Relaxed surfaces of As2S2Se (C2/m)

Miller indices refer to the conventional cell with roughly a = 13.7 Å, b = 3.6 Å, c = 9.2 Å, beta = 97.0°. A slab's termination, or an adsorbate's site, needn't be the most stable one. Unless it was free, the lattice is the bulk crystal's, which may come from another functional.

A (100) slab (8 As, 8 S and 4 Se atoms), relaxed in r2SCAN+rVV10:
20
Lattice="3.6281 0 0 0 9.1648 0 0 0 26.882" pbc="T T F"
Se 0 5.721 6.833
As 1.814 4.589 8.079
S 1.814 9.117 8.509
As 0 7.5 9.278
S 0 2.582 9.898
S 1.814 5.778 10.021
As 1.814 0.871 10.626
S 0 8.419 11.397
As 0 3.757 11.852
Se 1.814 2.591 13.084
Se 1.814 6.574 13.798
As 0 5.408 15.03
S 0 0.746 15.485
As 1.814 8.294 16.256
S 1.814 3.387 16.861
S 0 6.582 16.984
As 0 1.665 17.604
S 1.814 0.048 18.373
As 1.814 4.576 18.803
Se 0 3.444 20.049

A (401) slab (16 As, 16 S and 8 Se atoms), relaxed in r2SCAN+rVV10:
40
Lattice="3.6281 0 0 -1.814 20.2044 0 0 0 27.0203" pbc="T T F"
Se 0 3.045 6.909
S 1.814 6.814 7.321
S 0 9.762 7.731
As 1.814 2.413 8.465
As 0 5.567 8.604
As 1.814 8.402 8.976
As 0 11.48 9.179
S 1.814 4.197 9.885
Se 1.814 14.883 10.071
S 0 7.141 10.279
S 0 18.507 10.501
Se 1.814 10.858 10.746
S 0 1.241 10.868
As 0 14.177 11.618
As 1.814 17.299 11.791
As 0 20.129 12.165
As 0 3.031 12.284
S 0 15.917 13.079
Se 1.814 6.269 13.174
S 1.814 18.91 13.464
S 0 9.915 13.556
Se 1.814 2.351 13.846
S 1.814 12.908 13.941
As 0 5.589 14.736
As 1.814 8.695 14.855
As 0 11.526 15.229
As 1.814 14.647 15.402
S 0 7.379 16.152
Se 0 17.967 16.274
S 1.814 10.317 16.52
S 0 1.479 16.741
Se 0 13.942 16.949
S 1.814 4.424 17.135
As 1.814 17.344 17.842
As 1.814 0.218 18.044
As 0 3.053 18.417
As 1.814 6.207 18.555
S 1.814 19.062 19.289
S 1.814 1.807 19.699
Se 0 5.575 20.112

A (201) slab (12 As, 12 S and 6 Se atoms), relaxed in r2SCAN+rVV10:
30
Lattice="3.6281 0 0 -1.814 11.9951 0 0 0 28.0233" pbc="T T F"
S 0 0.14 6.989
S 0 9.144 7.421
Se 1.814 5.602 7.932
As 0 2.15 7.98
As 0 11.162 8.563
As 1.814 8.354 8.995
As 0 5.306 9.606
Se 1.814 1.913 9.656
S 1.814 10.361 10.163
S 0 7.343 10.6
S 1.814 4.623 12.181
S 0 1.611 12.651
As 1.814 6.684 13.155
Se 0 10.089 13.189
As 0 3.655 13.792
As 1.814 0.822 14.231
Se 0 6.384 14.834
As 1.814 9.788 14.868
S 1.814 2.867 15.373
S 1.814 11.849 15.842
S 0 9.129 17.424
S 1.814 6.112 17.86
Se 0 2.565 18.367
As 0 11.167 18.417
As 1.814 8.118 19.029
As 0 5.311 19.46
As 1.814 2.327 20.043
Se 1.814 10.871 20.091
S 0 7.329 20.602
S 1.814 4.338 21.034

A (40-1) slab (16 As, 16 S and 8 Se atoms), relaxed in r2SCAN+rVV10:
40
Lattice="3.6281 0 0 1.814 18.942 0 0 0 31.6695" pbc="T T F"
Se 3.626 7.94 6.722
As 1.812 6.455 7.496
S 1.812 10.43 9.546
S 1.812 6.77 9.706
As 3.626 8.642 9.693
Se 3.627 16.478 10.285
As 1.813 14.942 10.973
S 3.626 12.362 11.824
As 1.813 10.504 11.852
S 3.626 8.711 11.991
S 1.813 15.246 13.23
As 3.627 17.128 13.248
S 1.814 18.921 13.16
Se 1.814 5.772 13.284
As 3.628 4.297 14.086
As 3.627 12.681 14.082
Se 1.812 11.122 14.756
S 1.814 1.873 15.351
As 3.628 0.032 15.458
S 3.627 17.166 15.543
S 3.629 8.461 16.126
As 1.814 6.653 16.212
S 3.628 4.812 16.319
Se 1.816 14.506 16.914
As 1.814 2.388 17.583
As 3.63 12.946 17.588
Se 3.628 0.914 18.385
As 3.629 8.5 18.421
S 1.815 10.382 18.439
S 1.814 6.706 18.509
S 3.63 16.916 19.678
S 3.63 13.265 19.846
As 1.816 15.123 19.817
As 1.815 10.685 20.696
Se 3.629 9.149 21.385
As 3.63 16.985 21.976
S 1.816 18.857 21.963
S 1.816 15.197 22.124
As 3.63 0.23 24.173
Se 3.63 17.687 24.948

A (101) slab (12 As, 12 S and 6 Se atoms), relaxed in r2SCAN+rVV10:
30
Lattice="3.6281 0 0 0 17.2869 0 0 0 26.0938" pbc="T T F"
S 0 16.135 7.001
As 0 1.089 7.223
S 1.814 13.473 8.294
As 1.814 15.717 8.791
Se 1.814 1.464 8.854
Se 0 10.174 9.843
As 0 13.153 10.045
S 1.814 4.668 10.6
S 0 15.393 10.572
As 1.814 6.887 10.942
As 1.814 10.401 11.523
S 0 1.939 11.92
S 1.814 12.641 11.865
As 0 4.189 12.388
Se 0 7.173 12.603
Se 1.814 15.97 13.491
As 1.814 1.668 13.706
S 1.814 3.918 14.174
S 0 10.503 14.229
As 0 12.742 14.571
As 0 16.256 15.152
S 0 1.189 15.494
S 1.814 7.751 15.522
As 1.814 9.99 16.049
Se 1.814 12.97 16.251
Se 0 4.392 17.24
As 0 7.426 17.303
S 0 9.671 17.8
As 1.814 4.768 18.871
S 1.814 7.009 19.093

A (001) slab (8 As, 8 S and 4 Se atoms), relaxed in r2SCAN+rVV10:
20
Lattice="3.6281 0 0 -1.814 6.8944 0 0 0 30.8519" pbc="T T F"
As 1.814 5.726 6.98
S 1.814 3.668 7.878
Se 0 6.859 8.22
As 0 4.223 9.65
S 0 2.047 10.435
S 1.814 4.911 11.309
As 1.814 2.727 12.086
Se 1.814 0.119 13.471
S 0 3.283 13.87
As 0 1.194 14.786
As 1.814 4.805 16.066
S 1.814 2.715 16.981
Se 0 5.88 17.381
As 0 3.272 18.766
S 0 1.088 19.543
S 1.814 3.951 20.417
As 1.814 1.775 21.202
Se 0 6.034 22.632
S 0 2.33 22.974
As 0 0.273 23.872

A (20-1) slab (12 As, 12 S and 6 Se atoms), relaxed in r2SCAN+rVV10:
30
Lattice="3.6281 0 0 1.814 10.9166 0 0 0 33.8341" pbc="T T F"
Se 3.634 8.65 6.801
As 1.82 7.006 7.126
S 1.819 6.682 9.336
As 3.633 8.484 9.848
S 1.819 10.241 10.212
S 3.632 7.902 12.071
As 1.818 9.654 12.446
Se 1.816 4.893 12.642
As 3.63 3.215 12.839
S 1.817 0.518 12.954
S 3.629 2.849 15.093
As 1.816 0.158 15.206
Se 1.816 9.385 15.391
As 1.814 4.652 15.605
S 3.628 6.394 15.979
S 1.814 4.074 17.855
As 3.628 5.817 18.229
Se 3.626 1.084 18.443
As 3.626 10.31 18.628
S 1.813 7.619 18.741
S 3.625 9.95 20.88
As 1.812 7.253 20.995
Se 3.626 5.576 21.192
As 3.624 0.814 21.388
S 1.81 2.567 21.763
S 3.623 0.227 23.622
As 1.809 1.985 23.986
S 3.623 3.786 24.499
As 3.623 3.462 26.708
Se 1.809 1.818 27.033
